Relaxed structures: Fm-3m Co2MnSi(111) on Fm-3m Li2S(111)

1 cell of Co2MnSi(111) on 1 of Li2S(111), with [1-10] along [10-1]; the film is strained by +1.6% and +1.6% in the plane and −1.7% along its normal. The learned potential PET-MAD placed the film on the substrate, for up to three pairs of terminations. DFT then relaxed up to 6 Å on each side of the interface, with the rest of the substrate held and the rest of the film rigid, and the same atoms of each slab alone.

The interface (8 Co, 12 Li, 4 Mn, 6 S and 4 Si atoms), relaxed in r2SCAN+rVV10:
34
Lattice="4.0021 0 0 -2.001 3.4659 0 0 0 44.8" pbc="T T F"
Li 0.004 0.002 6.872
S 2.005 1.157 7.533
Li 0.004 2.313 8.378
Li 2.002 1.155 9.989
S 0.001 2.311 10.817
Li 0 0 11.617
Li 0 2.311 13.251
S 0 0 14.068
Li 2.001 1.155 14.885
Li 0 0 16.518
S 2.001 1.155 17.335
Li 0 2.311 18.152
Li 2.001 1.155 19.786
S -0.002 2.312 20.605
Li 3.999 0.002 21.384
Li -0.003 2.315 23.097
S 3.999 0.004 23.816
Li 1.996 1.16 24.769
Mn 3.996 0.009 26.157
Co -0.007 2.32 26.981
Si 1.996 1.164 27.721
Co -0.005 0.009 28.537
Mn -0.005 2.32 29.341
Co 1.996 1.164 30.127
Si -0.004 0.008 30.927
Co -0.004 2.319 31.731
Mn 1.997 1.164 32.522
Co -0.004 0.009 33.312
Si -0.004 2.319 34.103
Co 1.997 1.164 34.894
Mn -0.004 0.009 35.684
Co -0.004 2.319 36.475
Si 1.997 1.164 37.266
Co -0.004 0.009 38.056

The slab of Fm-3m Li2S(111) alone (12 Li and 6 S atoms), relaxed in r2SCAN+rVV10:
18
Lattice="4.0021 0 0 -2.001 3.4659 0 0 0 30.72" pbc="T T F"
Li 0.004 0.002 6.529
S 2.005 1.157 7.19
Li 0.004 2.313 8.035
Li 2.002 1.155 9.646
S 0.001 2.311 10.474
Li 0 0 11.274
Li 0 2.311 12.908
S 0 0 13.725
Li 2.001 1.155 14.542
Li 0 0 16.176
S 2.001 1.155 16.993
Li 0 2.311 17.81
Li 2.001 1.155 19.443
S -0.002 2.31 20.247
Li 1.997 3.465 21.069
Li -0.005 2.309 22.684
S 1.995 3.464 23.53
Li 1.995 1.153 24.191

The strained slab of Fm-3m Co2MnSi(111) alone (8 Co, 4 Mn and 4 Si atoms), relaxed in r2SCAN+rVV10:
16
Lattice="4.0021 0 0 -2.001 3.4659 0 0 0 25.6" pbc="T T F"
Mn 3.987 0.021 6.697
Co -0.016 2.332 7.63
Si 1.986 1.176 8.412
Co 3.989 0.02 9.172
Mn -0.013 2.331 10.005
Co 1.987 1.175 10.794
Si 3.991 0.019 11.583
Co -0.011 2.329 12.405
Mn 1.99 1.174 13.195
Co 3.991 0.019 13.986
Si -0.011 2.329 14.777
Co 1.99 1.174 15.567
Mn 3.991 0.019 16.358
Co -0.011 2.329 17.148
Si 1.99 1.174 17.939
Co 3.991 0.019 18.73

The interface (8 Co, 12 Li, 4 Mn, 6 S and 4 Si atoms), relaxed in r2SCAN+rVV10:
34
Lattice="4.0021 0 0 -2.001 3.4659 0 0 0 44.8" pbc="T T F"
Li 0.004 0.002 6.901
S 2.005 1.157 7.562
Li 0.004 2.313 8.407
Li 2.002 1.155 10.018
S 0.001 2.311 10.846
Li 0 0 11.646
Li 0 2.311 13.28
S 0 0 14.097
Li 2.001 1.155 14.914
Li 0 0 16.547
S 2.001 1.155 17.364
Li 0 2.311 18.181
Li 2.001 1.155 19.815
S -0.001 2.31 20.63
Li 1.999 3.464 21.412
Li -0.001 2.311 23.113
S 4.001 0.001 23.846
Li 1.999 1.157 24.892
Co -0.002 0.003 26.074
Mn -0.002 2.314 26.916
Co 1.999 1.159 27.648
Si -0.002 0.003 28.436
Co -0.002 2.314 29.297
Mn 1.998 1.159 30.047
Co 3.999 0.004 30.84
Si -0.003 2.315 31.663
Co 1.998 1.159 32.453
Mn 3.999 0.004 33.244
Co -0.003 2.315 34.034
Si 1.998 1.159 34.825
Co 3.999 0.004 35.616
Mn -0.003 2.315 36.406
Co 1.998 1.159 37.197
Si 3.999 0.004 37.988

The strained slab of Fm-3m Co2MnSi(111) alone (8 Co, 4 Mn and 4 Si atoms), relaxed in r2SCAN+rVV10:
16
Lattice="4.0021 0 0 -2.001 3.4659 0 0 0 25.6" pbc="T T F"
Co -0.001 0.004 6.898
Mn -0.002 2.315 7.656
Co 2.001 1.159 8.38
Si -0.002 0.005 9.199
Co -0.003 2.316 10.039
Mn 1.998 1.161 10.782
Co -0.004 0.006 11.586
Si -0.003 2.316 12.405
Co 1.998 1.161 13.195
Mn -0.003 0.006 13.986
Co -0.003 2.316 14.777
Si 1.998 1.161 15.567
Co -0.003 0.006 16.358
Mn -0.003 2.316 17.148
Co 1.998 1.161 17.939
Si -0.003 0.006 18.73

The interface (8 Co, 12 Li, 4 Mn, 6 S and 4 Si atoms), relaxed in r2SCAN+rVV10:
34
Lattice="4.0021 0 0 -2.001 3.4659 0 0 0 44.8" pbc="T T F"
Li 0.004 0.002 6.787
S 2.005 1.157 7.448
Li 0.004 2.313 8.293
Li 2.002 1.155 9.904
S 0.001 2.311 10.732
Li 0 0 11.532
Li 0 2.311 13.166
S 0 0 13.983
Li 2.001 1.155 14.8
Li 0 0 16.434
S 2.001 1.155 17.251
Li 0 2.311 18.067
Li 2.001 1.155 19.701
S 0 2.311 20.523
Li 4.002 0 21.312
Li 0 2.31 23.016
S 2 3.465 23.775
Li 2.001 1.154 24.813
Si 2.001 3.464 26.319
Co -0.003 2.311 26.985
Mn 2.001 1.154 27.578
Co 2.002 3.464 28.581
Si -0.001 2.309 29.32
Co 2 1.154 30.09
Mn 2.001 3.464 30.923
Co 0 2.308 31.712
Si 2.002 1.153 32.503
Co 2.002 3.464 33.294
Mn 0 2.308 34.084
Co 2.002 1.153 34.875
Si 2.002 3.464 35.666
Co 0 2.308 36.456
Mn 2.002 1.153 37.247
Co 2.002 3.464 38.037

The strained slab of Fm-3m Co2MnSi(111) alone (8 Co, 4 Mn and 4 Si atoms), relaxed in r2SCAN+rVV10:
16
Lattice="4.0021 0 0 -2.001 3.4659 0 0 0 25.6" pbc="T T F"
Si 2 3.463 7.024
Co -0.003 2.308 7.686
Mn 1.998 1.153 8.248
Co 1.998 3.464 9.261
Si -0.003 2.308 10.011
Co 1.998 1.153 10.782
Mn 1.998 3.463 11.612
Co -0.003 2.308 12.405
Si 1.998 1.153 13.195
Co 1.998 3.464 13.986
Mn -0.003 2.308 14.777
Co 1.998 1.153 15.567
Si 1.998 3.464 16.358
Co -0.003 2.308 17.148
Mn 1.998 1.153 17.939
Co 1.998 3.464 18.73
